Relaxed structures: Cmme Pb2OClF(111) on Fd-3m Si(110)

2 cells of Pb2OClF(111) on 5 of Si(110), with [1-10] along [1-1-2]; the film is strained by +1.3% and −3.1% in the plane and +0.9% along its normal. The learned potential PET-MAD placed the film on the substrate, for up to three pairs of terminations. DFT then relaxed up to 6 Å on each side of the interface, with the rest of the substrate held and the rest of the film rigid, and the same atoms of each slab alone.

The interface (20 Cl, 20 F, 10 H, 20 O, 40 Pb and 120 Si atoms), relaxed in r2SCAN+rVV10:
230
Lattice="3.8403 5.431 0 -11.5209 10.862 0 0 0 57.6" pbc="T T F"
H 0.008 2.223 7.23
H -1.909 4.58 7.23
H 1.932 4.58 7.23
H -7.673 7.654 7.23
H -3.832 7.654 7.23
H 0.008 7.654 7.23
H -9.589 10.011 7.23
H -5.749 10.011 7.23
H -1.909 10.011 7.23
H -7.673 13.085 7.23
Si 0.008 1.355 8.447
Si -5.753 5.451 8.446
Si -1.913 5.451 8.446
Si 1.928 5.451 8.446
Si -3.832 6.786 8.447
Si 0.008 6.786 8.447
Si -9.593 10.882 8.446
Si -5.753 10.882 8.446
Si -7.672 12.217 8.447
Si -3.832 12.217 8.447
Si 0.006 2.723 10.346
Si -1.914 4.077 10.345
Si 1.927 4.077 10.345
Si -7.675 8.154 10.346
Si -3.835 8.154 10.346
Si 0.006 8.154 10.346
Si -9.594 9.508 10.345
Si -5.754 9.508 10.345
Si -1.914 9.508 10.345
Si -7.675 13.585 10.346
Si 0.004 1.359 12.259
Si -5.758 5.435 12.26
Si -1.918 5.435 12.26
Si 1.922 5.435 12.26
Si -3.836 6.79 12.259
Si 0.004 6.79 12.259
Si -9.598 10.866 12.26
Si -5.758 10.866 12.26
Si -7.677 12.221 12.259
Si -3.836 12.221 12.259
Si 0 2.715 14.173
Si -1.92 4.073 14.173
Si 1.92 4.073 14.173
Si -7.681 8.146 14.173
Si -3.84 8.146 14.173
Si 0 8.146 14.173
Si -9.601 9.504 14.173
Si -5.76 9.504 14.173
Si -1.92 9.504 14.173
Si -7.681 13.577 14.173
Si 0 1.358 16.094
Si -5.76 5.431 16.094
Si -1.92 5.431 16.094
Si 1.92 5.431 16.094
Si -3.84 6.789 16.094
Si 0 6.789 16.094
Si -9.601 10.862 16.094
Si -5.76 10.862 16.094
Si -7.681 12.22 16.094
Si -3.84 12.22 16.094
Si 0 2.715 18.014
Si -1.92 4.073 18.014
Si 1.92 4.073 18.014
Si -7.681 8.146 18.014
Si -3.84 8.146 18.014
Si 0 8.146 18.014
Si -9.601 9.504 18.014
Si -5.76 9.504 18.014
Si -1.92 9.504 18.014
Si -7.681 13.577 18.014
Si 0 1.358 19.934
Si -5.76 5.431 19.934
Si -1.92 5.431 19.934
Si 1.92 5.431 19.934
Si -3.84 6.789 19.934
Si 0 6.789 19.934
Si -9.601 10.862 19.934
Si -5.76 10.862 19.934
Si -7.681 12.22 19.934
Si -3.84 12.22 19.934
Si 0 2.715 21.854
Si -1.92 4.073 21.854
Si 1.92 4.073 21.854
Si -7.681 8.146 21.854
Si -3.84 8.146 21.854
Si 0 8.146 21.854
Si -9.601 9.504 21.854
Si -5.76 9.504 21.854
Si -1.92 9.504 21.854
Si -7.681 13.577 21.854
Si 0 1.358 23.774
Si -5.76 5.431 23.774
Si -1.92 5.431 23.774
Si 1.92 5.431 23.774
Si -3.84 6.789 23.774
Si 0 6.789 23.774
Si -9.601 10.862 23.774
Si -5.76 10.862 23.774
Si -7.681 12.22 23.774
Si -3.84 12.22 23.774
Si 0.002 2.699 25.694
Si -1.928 4.046 25.665
Si 1.923 4.059 25.674
Si -0.004 8.121 25.734
Si -7.663 8.175 25.692
Si -3.854 8.165 25.699
Si -9.613 9.505 25.699
Si -5.752 9.537 25.691
Si -1.92 9.511 25.749
Si -7.689 13.566 25.701
Si -1.923 5.456 27.532
Si -5.759 10.975 27.541
Si -0.044 1.386 27.642
Si 1.951 5.322 27.636
Si -3.883 6.736 27.616
Si 0.048 6.706 27.636
Si -9.624 10.879 27.613
Si -3.82 12.284 27.643
Si -1.96 10.813 27.741
Si -7.713 12.263 27.666
Si -3.843 8.463 29.142
Si -1.999 4.022 29.339
Si -7.604 8.398 29.445
Si -9.759 9.44 29.487
Si -5.726 9.762 29.529
Si -0.042 2.753 29.587
Si 1.985 4.06 29.639
Si 0.041 7.98 29.604
Si -1.842 9.403 29.7
Si -7.687 13.37 29.752
F -10.102 10.497 30.732
Cl -2.437 5.327 31.031
O 0.347 7.229 31.034
Cl -7.01 7.264 31.209
Pb 2.475 6.355 31.303
Pb -6.023 11.437 31.766
O -7.952 10.54 32.323
F -4.041 9.764 32.611
Pb -1.793 10.047 32.585
Pb -9.32 12.207 32.59
Pb -0.813 6.28 33.536
Pb -4.444 7.723 33.75
Pb -8.527 8.928 33.705
O -2.061 8.165 33.86
Pb 3.082 4.709 33.97
O -10.058 10.708 34.138
F 1.443 6.653 34.205
F -6.237 9.265 34.234
Cl -3.213 5.039 34.888
Cl -7.421 12.877 34.864
Cl 0.539 3.368 35.157
Cl -3.147 11.543 35.18
F -0.613 6.815 35.928
O -4.278 8.261 35.94
O 3.264 5.54 36.035
F -8.251 9.624 36.054
Pb -2.065 8.755 36.197
Pb -9.848 11.505 36.302
Pb 1.844 7.306 36.462
Pb -5.77 9.99 36.461
Pb 2.618 3.87 37.455
Pb -5.062 6.585 37.455
Pb -1.026 5.08 37.666
Pb -4.866 13.226 37.666
F -2.628 6.982 37.946
F -6.468 15.129 37.946
O 1.211 5.624 37.956
O -6.469 8.34 37.956
Cl 0.065 2.359 38.818
Cl -3.776 10.506 38.818
Cl -3.59 3.563 39.025
Cl -7.43 11.71 39.025
F 2.937 4.362 39.892
O -0.902 5.724 39.883
F -4.744 7.078 39.892
O -8.582 8.44 39.883
Pb 1.335 6.267 40.171
Pb -6.345 8.983 40.171
Pb -2.307 7.474 40.385
Pb -9.987 10.189 40.385
Pb -1.584 4.059 41.345
Pb -5.424 12.205 41.345
Pb -5.228 5.268 41.556
Pb -9.068 13.415 41.556
F 0.851 4.455 41.836
O -2.991 5.813 41.846
F -6.83 7.171 41.836
O -6.831 13.959 41.846
Cl -0.297 7.979 42.709
Cl -7.978 10.694 42.709
Cl -0.111 1.036 42.916
Cl -3.952 9.183 42.916
F -1.265 4.551 43.783
O -5.104 5.913 43.774
F -5.106 12.697 43.783
O -8.944 14.059 43.774
Pb -2.867 6.456 44.062
Pb -6.707 14.602 44.062
Pb 1.172 4.947 44.275
Pb -6.509 7.662 44.275
Pb -1.96 9.68 45.231
Pb -9.64 12.396 45.231
Pb -1.75 2.76 45.491
Pb -5.591 10.907 45.491
F -3.344 4.663 45.726
F -7.184 12.81 45.726
O 0.484 3.303 45.761
O -3.357 11.449 45.761
Cl 3.192 5.479 46.63
Cl -4.488 8.194 46.63
Cl -0.467 6.76 46.932
Cl -8.147 9.475 46.932
F -1.686 10.074 47.632
F -9.367 12.79 47.632
O -1.636 3.4 47.711
O -5.476 11.547 47.711
Pb 0.584 3.892 48.044
Pb -3.256 12.038 48.044
Pb -3.033 5.134 48.264
Pb -6.873 13.281 48.264
Pb 1.488 7.263 49.235
Pb -2.064 8.374 49.212
Pb -6.192 9.979 49.235
Pb -9.745 11.09 49.212
F 0.239 2.094 49.57
O 0.018 8.904 49.554
F -3.601 10.241 49.57
O -7.662 11.619 49.554
Cl -1.037 5.607 50.307
Cl -8.717 8.323 50.307

The strained slab of Cmme Pb2OClF(111) alone (20 Cl, 20 F, 20 O and 40 Pb atoms), relaxed in r2SCAN+rVV10:
100
Lattice="3.8403 5.431 0 -11.5209 10.862 0 0 0 32" pbc="T T F"
Cl -2.854 5.967 6.598
Cl -6.694 14.113 6.598
F -0.303 1.305 7.322
O -0.058 8.063 7.335
F -4.143 9.453 7.325
O -7.739 10.779 7.335
Pb -1.524 9.699 7.647
Pb -9.205 12.414 7.647
Pb -1.821 3.163 7.687
Pb -5.662 11.309 7.687
Pb -0.856 6.414 8.62
Pb -8.536 9.129 8.62
Pb 3.206 4.939 8.843
Pb -4.475 7.654 8.843
O -2.253 8.141 9.171
O -9.933 10.856 9.171
F 1.631 6.904 9.252
F -6.05 9.62 9.252
Cl -3.433 4.788 9.95
Cl -7.273 12.935 9.95
Cl 0.605 3.333 10.245
Cl -3.235 11.479 10.245
O 3.307 5.525 11.117
F -0.549 6.881 11.146
O -4.373 8.241 11.116
F -8.23 9.597 11.146
Pb -2.146 8.774 11.396
Pb -9.827 11.489 11.396
Pb -1.937 1.855 11.658
Pb -5.777 10.002 11.658
Pb 2.619 3.87 12.588
Pb -5.062 6.585 12.588
Pb -1.025 5.08 12.799
Pb -4.865 13.226 12.799
O 1.212 5.624 13.089
F -2.627 6.982 13.079
O -6.469 8.339 13.089
F -6.467 15.128 13.079
Cl 0.065 2.359 13.951
Cl -3.775 10.505 13.951
Cl -3.589 3.563 14.158
Cl -7.43 11.709 14.158
F 2.937 4.362 15.025
O -0.901 5.724 15.017
F -4.743 7.077 15.025
O -8.582 8.439 15.017
Pb 1.336 6.267 15.304
Pb -6.345 8.982 15.304
Pb -2.306 7.473 15.518
Pb -9.987 10.189 15.518
Pb -1.584 4.058 16.478
Pb -5.424 12.205 16.478
Pb -5.228 5.268 16.69
Pb -9.068 13.415 16.69
F 0.851 4.455 16.969
O -2.991 5.812 16.979
F -6.83 7.17 16.969
O -6.831 13.959 16.979
Cl -0.297 7.978 17.842
Cl -7.977 10.694 17.842
Cl -0.111 1.036 18.049
Cl -3.951 9.182 18.049
F -1.265 4.55 18.916
O -5.104 5.912 18.907
F -5.105 12.697 18.916
O -8.944 14.059 18.907
Pb -2.867 6.455 19.195
Pb -6.707 14.602 19.195
Pb 1.172 4.947 19.408
Pb -6.508 7.662 19.408
Pb -1.959 9.68 20.364
Pb -9.64 12.395 20.364
Pb -1.75 2.76 20.624
Pb -5.59 10.906 20.624
O 0.484 3.302 20.894
F -3.343 4.663 20.859
O -3.356 11.449 20.894
F -7.184 12.809 20.859
Cl 3.193 5.478 21.764
Cl -4.488 8.194 21.764
Cl -0.466 6.759 22.065
Cl -8.147 9.475 22.065
O -1.636 3.4 22.844
F -1.686 10.074 22.765
O -5.476 11.546 22.844
F -9.366 12.79 22.765
Pb 0.585 3.891 23.177
Pb -3.256 12.038 23.177
Pb -3.033 5.134 23.398
Pb -6.873 13.28 23.398
Pb -2.064 8.374 24.345
Pb -9.745 11.089 24.345
Pb 1.488 7.263 24.368
Pb -6.192 9.979 24.368
F 0.24 2.094 24.703
O 0.019 8.903 24.688
F -3.601 10.24 24.703
O -7.662 11.619 24.688
Cl -1.037 5.607 25.441
Cl -8.717 8.322 25.441

The interface (20 Cl, 20 F, 10 H, 20 O, 40 Pb and 120 Si atoms), relaxed in r2SCAN+rVV10:
230
Lattice="3.8403 5.431 0 -11.5209 10.862 0 0 0 57.6" pbc="T T F"
H 0.008 2.223 7.225
H -1.909 4.58 7.225
H 1.932 4.58 7.225
H -7.673 7.654 7.225
H -3.832 7.654 7.225
H 0.008 7.654 7.225
H -9.589 10.011 7.225
H -5.749 10.011 7.225
H -1.909 10.011 7.225
H -7.673 13.085 7.225
Si 0.008 1.355 8.442
Si -5.753 5.451 8.441
Si -1.913 5.451 8.441
Si 1.928 5.451 8.441
Si -3.832 6.786 8.442
Si 0.008 6.786 8.442
Si -9.593 10.882 8.441
Si -5.753 10.882 8.441
Si -7.672 12.217 8.442
Si -3.832 12.217 8.442
Si 0.006 2.723 10.341
Si -1.914 4.077 10.34
Si 1.927 4.077 10.34
Si -7.675 8.154 10.341
Si -3.835 8.154 10.341
Si 0.006 8.154 10.341
Si -9.594 9.508 10.34
Si -5.754 9.508 10.34
Si -1.914 9.508 10.34
Si -7.675 13.585 10.341
Si 0.004 1.359 12.254
Si -5.758 5.435 12.255
Si -1.918 5.435 12.255
Si 1.922 5.435 12.255
Si -3.836 6.79 12.254
Si 0.004 6.79 12.254
Si -9.598 10.866 12.255
Si -5.758 10.866 12.255
Si -7.677 12.221 12.254
Si -3.836 12.221 12.254
Si 0 2.715 14.168
Si -1.92 4.073 14.168
Si 1.92 4.073 14.168
Si -7.681 8.146 14.168
Si -3.84 8.146 14.168
Si 0 8.146 14.168
Si -9.601 9.504 14.168
Si -5.76 9.504 14.168
Si -1.92 9.504 14.168
Si -7.681 13.577 14.168
Si 0 1.358 16.088
Si -5.76 5.431 16.088
Si -1.92 5.431 16.088
Si 1.92 5.431 16.088
Si -3.84 6.789 16.088
Si 0 6.789 16.088
Si -9.601 10.862 16.088
Si -5.76 10.862 16.088
Si -7.681 12.22 16.088
Si -3.84 12.22 16.088
Si 0 2.715 18.009
Si -1.92 4.073 18.009
Si 1.92 4.073 18.009
Si -7.681 8.146 18.009
Si -3.84 8.146 18.009
Si 0 8.146 18.009
Si -9.601 9.504 18.009
Si -5.76 9.504 18.009
Si -1.92 9.504 18.009
Si -7.681 13.577 18.009
Si 0 1.358 19.929
Si -5.76 5.431 19.929
Si -1.92 5.431 19.929
Si 1.92 5.431 19.929
Si -3.84 6.789 19.929
Si 0 6.789 19.929
Si -9.601 10.862 19.929
Si -5.76 10.862 19.929
Si -7.681 12.22 19.929
Si -3.84 12.22 19.929
Si 0 2.715 21.849
Si -1.92 4.073 21.849
Si 1.92 4.073 21.849
Si -7.681 8.146 21.849
Si -3.84 8.146 21.849
Si 0 8.146 21.849
Si -9.601 9.504 21.849
Si -5.76 9.504 21.849
Si -1.92 9.504 21.849
Si -7.681 13.577 21.849
Si 0 1.358 23.769
Si -5.76 5.431 23.769
Si -1.92 5.431 23.769
Si 1.92 5.431 23.769
Si -3.84 6.789 23.769
Si 0 6.789 23.769
Si -9.601 10.862 23.769
Si -5.76 10.862 23.769
Si -7.681 12.22 23.769
Si -3.84 12.22 23.769
Si -0.011 2.731 25.693
Si -1.932 4.098 25.729
Si 1.913 4.074 25.698
Si -7.682 8.12 25.708
Si -3.826 8.137 25.709
Si 0.003 8.134 25.719
Si -9.599 9.49 25.679
Si -5.755 9.47 25.659
Si -1.908 9.504 25.688
Si -7.682 13.569 25.693
Si -0.011 1.326 27.607
Si -5.759 5.457 27.615
Si 1.873 5.49 27.6
Si -5.737 10.83 27.574
Si -9.586 10.886 27.589
Si -7.652 12.203 27.602
Si -1.919 5.393 27.715
Si -3.827 6.826 27.675
Si -0.059 6.848 27.699
Si -3.849 12.234 27.663
Si -9.577 9.069 29.008
Si -0.071 2.992 29.194
Si 2.043 3.805 29.158
Si -5.831 9.145 29.165
Si -1.843 9.204 29.211
Si -7.626 13.338 29.657
Si -1.965 4.18 29.768
Si -7.706 7.937 29.755
Si 0.055 8.026 29.787
Si -3.829 8.125 29.769
O -3.767 7.196 31.075
Pb -1.339 6.298 31.757
Pb -5.671 6.096 32.244
Pb -5.92 12.851 32.301
Pb 2.164 3.365 32.455
F 0.675 5.341 32.529
O -7.109 14.669 32.628
F -7.155 7.941 32.669
Cl -0.527 9.165 33.343
Cl -4.157 10.246 33.62
Cl -8.155 11.616 33.565
Cl -0.3 2.038 33.701
O -5.176 6.88 34.308
O 2.344 4.176 34.535
F -5.308 13.619 34.541
F -1.543 5.676 34.552
Pb -10.756 10.153 34.642
Pb -6.733 8.653 34.838
Pb 0.956 5.948 34.924
Pb -3.067 7.505 34.907
Pb -2.111 10.715 35.917
Pb 1.678 2.501 36.001
Pb -1.916 3.78 36.105
Pb -5.785 11.88 36.175
O 0.284 4.304 36.434
F -3.563 5.797 36.433
O -7.34 7.014 36.399
F -7.371 13.756 36.436
Cl -4.569 9.028 37.174
Cl -0.901 1.072 37.3
Cl -0.669 7.691 37.491
Cl -8.35 10.407 37.491
O -1.822 4.421 38.35
O -5.662 12.568 38.35
F 2.017 3.059 38.358
F -5.663 5.775 38.358
Pb 0.415 4.964 38.637
Pb -7.265 7.68 38.637
Pb -3.226 6.171 38.851
Pb -7.067 14.317 38.851
Pb -2.504 2.756 39.811
Pb -6.344 10.902 39.811
Pb -2.308 9.397 40.023
Pb -9.988 12.112 40.023
F -0.069 3.152 40.302
O -3.911 4.51 40.312
F -3.91 11.299 40.302
O -7.751 12.656 40.312
Cl -1.217 6.676 41.175
Cl -8.898 9.391 41.175
Cl 2.809 5.164 41.382
Cl -4.872 7.88 41.382
F -2.185 3.248 42.249
O -2.184 10.041 42.24
F -6.026 11.394 42.249
O -9.864 12.756 42.24
Pb -3.787 5.153 42.528
Pb -7.627 13.299 42.528
Pb 0.252 3.644 42.741
Pb -3.589 11.79 42.741
Pb -2.866 8.375 43.702
Pb -10.547 11.091 43.702
Pb 1.171 6.87 43.913
Pb -6.51 9.585 43.913
O -0.433 1.983 44.203
F -0.431 8.772 44.193
O -4.273 10.13 44.203
F -8.112 11.488 44.193
Cl 2.261 4.149 45.065
Cl -5.42 6.864 45.065
Cl -1.393 5.353 45.272
Cl -5.234 13.499 45.272
O 1.283 7.532 46.14
O -6.397 10.248 46.14
F -2.569 8.857 46.166
F -10.249 11.573 46.166
Pb -0.306 2.697 46.367
Pb -4.147 10.844 46.367
Pb -3.965 3.867 46.593
Pb -7.805 12.014 46.593
Pb 0.628 5.918 47.718
Pb -7.052 8.633 47.718
Pb -3.045 7.093 48.008
Pb -6.885 15.239 48.008
F -0.769 0.997 48.17
O -0.788 7.67 48.161
F -4.609 9.143 48.17
O -8.469 10.385 48.161
Cl -1.941 4.338 48.942
Cl -5.782 12.485 48.942
Cl -5.66 5.551 49.213
Cl -9.5 13.698 49.213
F 1.077 6.565 50.015
F -6.604 9.281 50.015
O -2.89 7.987 50.063
O -10.571 10.702 50.063
Pb -0.354 1.579 50.342
Pb -0.655 8.417 50.255
Pb -4.195 9.726 50.342
Pb -8.335 11.133 50.255

The strained slab of Cmme Pb2OClF(111) alone (20 Cl, 20 F, 20 O and 40 Pb atoms), relaxed in r2SCAN+rVV10:
100
Lattice="3.8403 5.431 0 -11.5209 10.862 0 0 0 32" pbc="T T F"
Pb 2.261 3.426 7.049
Pb -1.889 4.837 6.96
Pb -5.42 6.144 7.049
Pb -5.73 12.983 6.961
F 0.5 5.282 7.299
O -3.189 6.569 7.253
F -7.182 8 7.297
O -7.028 14.715 7.252
Cl -0.424 9.031 8.085
Cl -8.106 11.743 8.084
Cl -0.289 2.08 8.355
Cl -4.13 10.228 8.355
O 2.38 4.171 9.131
F -1.486 5.405 9.131
O -5.3 6.886 9.132
F -5.326 13.55 9.131
Pb -3.045 7.454 9.298
Pb -10.726 10.168 9.298
Pb 0.954 5.914 9.579
Pb -6.726 8.629 9.579
Pb 1.715 2.533 10.694
Pb -2.126 10.68 10.694
Pb -1.942 3.702 10.921
Pb -5.782 11.848 10.92
O 0.307 4.297 11.147
F -3.522 5.69 11.121
O -7.375 7.013 11.148
F -7.362 13.835 11.122
Cl -0.849 1.032 12.001
Cl -4.689 9.178 12
Cl -0.665 7.694 12.22
Cl -8.346 10.41 12.22
F 2.021 3.062 13.087
O -1.818 4.424 13.078
F -5.66 5.778 13.087
O -5.658 12.571 13.078
Pb 0.419 4.967 13.366
Pb -7.261 7.683 13.366
Pb -3.222 6.174 13.579
Pb -7.063 14.32 13.579
Pb -2.5 2.759 14.54
Pb -6.34 10.905 14.54
Pb -2.304 9.399 14.751
Pb -9.984 12.115 14.751
F -0.065 3.155 15.031
O -3.907 4.513 15.04
F -3.906 11.302 15.031
O -7.747 12.659 15.04
Cl -1.213 6.679 15.903
Cl -8.894 9.394 15.903
Cl 2.813 5.167 16.11
Cl -4.868 7.883 16.11
F -2.181 3.251 16.977
O -2.18 10.044 16.968
F -6.022 11.397 16.977
O -9.86 12.759 16.968
Pb -3.783 5.156 17.256
Pb -7.623 13.302 17.256
Pb 0.256 3.647 17.47
Pb -3.585 11.793 17.47
Pb -2.862 8.378 18.43
Pb -10.543 11.094 18.43
Pb 1.175 6.872 18.641
Pb -6.506 9.588 18.641
O -0.429 1.986 18.931
F -0.427 8.775 18.921
O -4.269 10.132 18.931
F -8.108 11.49 18.921
Cl 2.265 4.152 19.794
Cl -5.415 6.867 19.794
Cl -1.389 5.356 20
Cl -5.23 13.502 20
O 1.287 7.535 20.869
F -2.565 8.86 20.894
O -6.393 10.251 20.869
F -10.245 11.576 20.894
Pb -0.303 2.7 21.096
Pb -4.143 10.847 21.096
Pb -3.961 3.87 21.321
Pb -7.801 12.017 21.321
Pb 0.632 5.921 22.447
Pb -7.048 8.636 22.447
Pb -3.041 7.096 22.736
Pb -6.881 15.242 22.736
F -0.765 0.999 22.898
O -0.784 7.673 22.889
F -4.606 9.146 22.898
O -8.465 10.388 22.889
Cl -1.937 4.341 23.67
Cl -5.778 12.488 23.67
Cl -5.656 5.554 23.942
Cl -9.496 13.701 23.942
F 1.081 6.568 24.744
F -6.6 9.284 24.744
O -2.886 7.99 24.791
O -10.567 10.705 24.791
Pb -0.651 8.42 24.983
Pb -8.331 11.136 24.983
Pb -0.35 1.582 25.07
Pb -4.191 9.729 25.07
